Relaxed structures: R3m KNO3(11-20) on R-3c Al2O3(0001)

3 cells of KNO3(11-20) on 4 of Al2O3(0001), with [0001] along [10-10]; the film is strained by +0.9% and −0.1% in the plane and +0.0% along its normal. The learned potential PET-MAD placed the film on the substrate, for up to three pairs of terminations. DFT then relaxed up to 6 Å on each side of the interface, with the rest of the substrate held and the rest of the film rigid, and the same atoms of each slab alone.

The interface (64 Al, 21 K, 21 N and 159 O atoms), relaxed in r2SCAN+rVV10:
265
Lattice="0 8.2256 0 -9.4981 0 0 0 0 50.4" pbc="T T F"
Al -4.748 2.742 7.451
Al 0.001 2.742 7.451
Al -7.123 6.855 7.451
Al -2.374 6.855 7.451
O -6.249 0.062 7.643
O -1.5 0.062 7.643
O -8.694 1.268 7.644
O -3.945 1.268 7.644
O -6.427 2.781 7.643
O -1.678 2.781 7.643
O -8.623 4.175 7.643
O -3.874 4.175 7.643
O -6.32 5.381 7.644
O -1.571 5.381 7.644
O -8.802 6.894 7.643
O -4.053 6.894 7.643
Al -7.123 1.37 8.526
Al -2.374 1.37 8.526
Al -4.749 5.483 8.526
Al 0 5.483 8.526
Al -4.749 0 8.789
Al 0 0 8.789
Al -7.123 4.112 8.789
Al -2.374 4.112 8.789
O -7.861 0.089 9.79
O -3.112 0.089 9.79
O -5.646 1.371 9.791
O -0.896 1.371 9.791
O -7.864 2.649 9.79
O -3.115 2.649 9.79
O -5.486 4.202 9.79
O -0.737 4.202 9.79
O -8.02 5.484 9.791
O -3.271 5.484 9.791
O -5.489 6.762 9.79
O -0.74 6.762 9.79
Al -4.749 2.741 10.665
Al 0 2.741 10.665
Al -7.123 6.854 10.665
Al -2.375 6.854 10.665
Al -7.124 1.371 11.122
Al -2.375 1.371 11.122
Al -4.749 5.484 11.122
Al 0 5.484 11.122
O -8.771 1.482 11.967
O -4.022 1.482 11.967
O -6.203 2.742 11.967
O -1.454 2.742 11.967
O -8.771 4.001 11.967
O -4.022 4.001 11.967
O -6.396 5.595 11.967
O -1.647 5.595 11.967
O -8.578 6.855 11.967
O -3.829 6.855 11.967
O -6.396 8.114 11.967
O -1.647 8.114 11.967
Al -4.749 0 12.805
Al 0 0 12.805
Al -7.124 4.113 12.805
Al -2.375 4.113 12.805
Al -4.749 2.742 13.288
Al 0 2.742 13.288
Al -7.124 6.855 13.288
Al -2.375 6.855 13.288
O -8.044 0 14.126
O -3.295 0 14.126
O -5.476 1.26 14.126
O -0.727 1.26 14.126
O -7.851 2.853 14.126
O -3.102 2.853 14.126
O -5.669 4.113 14.126
O -0.92 4.113 14.126
O -7.851 5.372 14.126
O -3.102 5.372 14.126
O -5.476 6.966 14.126
O -0.727 6.966 14.126
Al -7.124 1.371 14.964
Al -2.375 1.371 14.964
Al -4.749 5.484 14.964
Al 0 5.484 14.964
Al -4.749 0 15.447
Al 0 0 15.447
Al -7.124 4.113 15.447
Al -2.375 4.113 15.447
O -6.396 0.111 16.285
O -1.647 0.111 16.285
O -8.578 1.371 16.285
O -3.829 1.371 16.285
O -6.396 2.631 16.285
O -1.647 2.631 16.285
O -8.771 4.224 16.285
O -4.022 4.224 16.285
O -6.203 5.484 16.285
O -1.454 5.484 16.285
O -8.771 6.743 16.285
O -4.022 6.743 16.285
Al -4.749 2.742 17.123
Al 0 2.742 17.123
Al -7.124 6.855 17.123
Al -2.375 6.855 17.123
Al -7.124 1.371 17.605
Al -2.375 1.371 17.605
Al -4.749 5.484 17.605
Al 0 5.484 17.605
O -5.476 1.482 18.444
O -0.727 1.482 18.444
O -8.044 2.742 18.444
O -3.295 2.742 18.444
O -5.476 4.001 18.444
O -0.727 4.001 18.444
O -7.851 5.595 18.444
O -3.102 5.595 18.444
O -5.669 6.855 18.444
O -0.92 6.855 18.444
O -7.851 8.114 18.444
O -3.102 8.114 18.444
Al -9.465 0.002 19.3
Al -4.767 0.026 19.303
Al -7.125 4.113 19.297
Al -2.391 4.085 19.295
Al -2.374 6.857 19.639
Al -4.758 2.741 19.777
Al -9.491 2.751 19.775
Al -7.115 6.845 19.781
O -8.771 1.263 20.617
O -4.005 1.259 20.604
O -6.397 2.832 20.634
O -1.649 2.859 20.6
O -8.593 4.131 20.621
O -3.849 4.119 20.612
O -6.363 5.371 20.623
O -8.758 6.955 20.615
O -6.193 8.216 20.617
O -1.664 5.492 20.691
O -3.915 6.928 20.697
O -1.544 8.175 20.672
Al -2.393 1.395 21.639
Al -7.12 1.374 21.657
Al -4.773 5.448 21.662
Al -9.451 5.497 21.684
Al -9.458 0.004 21.914
Al -4.765 0.009 21.929
Al -7.124 4.106 21.895
Al -2.384 4.095 21.912
Al -2.364 6.839 22.193
O -0.858 1.335 22.736
O -0.8 4.222 22.732
O -7.903 0.095 22.78
O -3.159 0.064 22.775
O -5.62 1.32 22.779
O -7.849 2.713 22.798
O -3.083 2.691 22.757
O -5.555 4.183 22.836
O -7.964 5.428 22.806
O -3.242 5.436 22.761
O -5.463 6.801 22.769
O -0.717 6.836 22.767
Al -4.731 2.712 23.206
Al -0.031 2.769 23.175
Al -7.121 6.868 23.24
O -0.131 2.824 25.043
K -1.579 0.37 25.087
O -4.579 2.761 25.069
O -6.78 6.691 25.072
K -4.161 5.775 25.168
K -7.188 3.745 25.362
O -2.021 3.677 25.719
O -8.75 7.347 25.742
N -0.8 3.695 25.751
O -5.929 1.245 25.85
N -4.817 1.756 25.859
N -7.605 7.023 26.022
O -0.139 4.454 26.459
O -3.91 1.391 26.617
O -2.32 6.775 27.201
O -7.162 6.956 27.168
O -5.315 4.147 27.341
O -8.283 1.732 27.359
O -0.83 1.563 28.081
N -9.087 1.576 28.29
O -4.205 6.887 28.285
N -2.959 6.881 28.282
K -2.829 3.382 28.377
N -5.96 4.218 28.424
O -7.201 4.297 28.415
K -6.036 0.681 28.537
K -9.332 6.235 28.496
O -2.326 6.955 29.368
O -8.655 1.398 29.467
O -5.332 4.16 29.51
O -3.804 1.322 30.023
O -0.638 4.064 30.023
O -6.97 6.806 30.023
K -1.281 0.69 31.122
N -4.406 1.449 31.122
O -5.631 1.659 31.121
K -7.613 3.431 31.122
N -1.24 4.191 31.122
O -2.465 4.401 31.121
K -4.447 6.173 31.122
N -7.572 6.933 31.122
O -8.797 7.143 31.121
O -3.806 1.321 32.222
O -0.64 4.063 32.222
O -6.972 6.805 32.222
O -8.553 1.322 32.741
O -5.387 4.064 32.741
O -2.221 6.806 32.741
K -6.03 0.69 33.841
N -9.155 1.449 33.841
O -0.882 1.659 33.839
K -2.864 3.431 33.841
N -5.989 4.191 33.841
O -7.214 4.401 33.839
K -9.196 6.173 33.841
N -2.823 6.933 33.841
O -4.048 7.143 33.839
O -8.555 1.321 34.941
O -5.389 4.063 34.941
O -2.223 6.805 34.941
O -3.804 1.322 35.46
O -0.638 4.064 35.46
O -6.97 6.806 35.46
K -1.281 0.69 36.56
N -4.406 1.449 36.559
O -5.631 1.659 36.558
K -7.613 3.431 36.56
N -1.24 4.191 36.559
O -2.465 4.401 36.558
K -4.447 6.173 36.56
N -7.572 6.933 36.559
O -8.797 7.143 36.558
O -3.806 1.321 37.66
O -0.64 4.063 37.66
O -6.972 6.805 37.66
O -8.54 1.443 38.223
O -5.374 4.185 38.223
O -2.208 6.927 38.223
K -6.015 0.647 39.302
N -9.16 1.429 39.308
O -0.914 1.407 39.317
K -2.849 3.389 39.302
O -7.246 4.148 39.317
N -5.994 4.171 39.308
K -9.181 6.131 39.302
O -4.08 6.89 39.317
N -2.828 6.913 39.308
O -8.529 1.385 40.389
O -5.363 4.127 40.389
O -2.197 6.869 40.389
O -3.732 1.378 40.94
O -0.566 4.12 40.94
O -6.898 6.862 40.94
K -1.21 0.555 42.024
N -4.405 1.082 41.961
O -5.606 1.41 42.028
K -7.542 3.297 42.024
N -1.239 3.824 41.961
O -2.44 4.152 42.028
K -4.376 6.038 42.024
N -7.571 6.566 41.961
O -8.772 6.894 42.028
O -3.871 0.425 42.882
O -0.705 3.167 42.882
O -7.037 5.909 42.882

The strained slab of R3m KNO3(11-20) alone (21 K, 21 N and 63 O atoms), relaxed in r2SCAN+rVV10:
105
Lattice="0 8.2256 0 -9.4981 0 0 0 0 32" pbc="T T F"
O -3.835 0.447 6.987
O -0.67 3.187 6.987
O -7.002 5.928 6.988
K -1.186 0.596 7.83
O -5.587 1.41 7.842
K -7.519 3.336 7.83
O -2.42 4.155 7.841
K -4.353 6.08 7.829
O -8.754 6.893 7.842
N -4.377 1.102 7.908
N -1.212 3.844 7.908
N -7.545 6.584 7.909
O -3.703 1.418 8.924
O -0.537 4.157 8.925
O -6.87 6.899 8.925
O -8.498 1.418 9.455
O -5.332 4.161 9.453
O -2.166 6.904 9.454
K -5.985 0.681 10.549
N -9.131 1.446 10.537
O -0.887 1.42 10.528
K -2.818 3.424 10.549
O -7.219 4.162 10.527
N -5.964 4.188 10.536
K -9.151 6.165 10.549
O -4.053 6.905 10.527
N -2.799 6.931 10.536
O -8.51 1.451 11.624
O -5.343 4.193 11.623
O -2.178 6.934 11.624
O -3.769 1.331 12.183
O -0.603 4.073 12.183
O -6.935 6.815 12.183
K -1.246 0.699 13.283
N -4.371 1.458 13.282
O -5.596 1.668 13.281
K -7.578 3.441 13.283
N -1.205 4.2 13.282
O -2.43 4.41 13.281
K -4.412 6.183 13.283
N -7.537 6.942 13.282
O -8.762 7.152 13.281
O -3.771 1.331 14.382
O -0.605 4.072 14.382
O -6.937 6.814 14.382
O -8.518 1.331 14.902
O -5.352 4.073 14.902
O -2.186 6.815 14.902
K -5.995 0.699 16.001
N -9.12 1.458 16.001
O -0.847 1.668 15.999
K -2.829 3.441 16.001
N -5.954 4.2 16.001
O -7.179 4.41 15.999
K -9.161 6.183 16.001
N -2.788 6.942 16.001
O -4.013 7.152 15.999
O -8.52 1.331 17.101
O -5.354 4.072 17.101
O -2.188 6.814 17.101
O -3.769 1.331 17.62
O -0.603 4.073 17.62
O -6.935 6.815 17.62
K -1.246 0.699 18.72
N -4.371 1.458 18.72
O -5.596 1.668 18.718
K -7.578 3.441 18.72
N -1.205 4.2 18.72
O -2.43 4.41 18.718
K -4.412 6.183 18.72
N -7.537 6.942 18.72
O -8.762 7.152 18.718
O -3.771 1.331 19.82
O -0.605 4.072 19.82
O -6.937 6.814 19.82
O -8.505 1.452 20.384
O -5.34 4.194 20.384
O -2.173 6.936 20.384
K -5.98 0.656 21.463
N -9.125 1.438 21.468
O -0.879 1.416 21.477
K -2.814 3.398 21.463
O -7.212 4.157 21.477
N -5.959 4.18 21.468
K -9.146 6.14 21.463
O -4.045 6.899 21.477
N -2.793 6.922 21.468
O -8.494 1.394 22.549
O -5.328 4.136 22.549
O -2.162 6.878 22.549
O -3.697 1.387 23.1
O -0.531 4.129 23.1
O -6.863 6.871 23.1
N -4.37 1.091 24.121
N -1.204 3.833 24.121
N -7.536 6.575 24.121
K -1.175 0.564 24.184
O -5.571 1.419 24.188
K -7.507 3.306 24.184
O -2.405 4.161 24.188
K -4.341 6.047 24.184
O -8.737 6.903 24.188
O -3.836 0.434 25.043
O -0.67 3.176 25.043
O -7.002 5.918 25.043
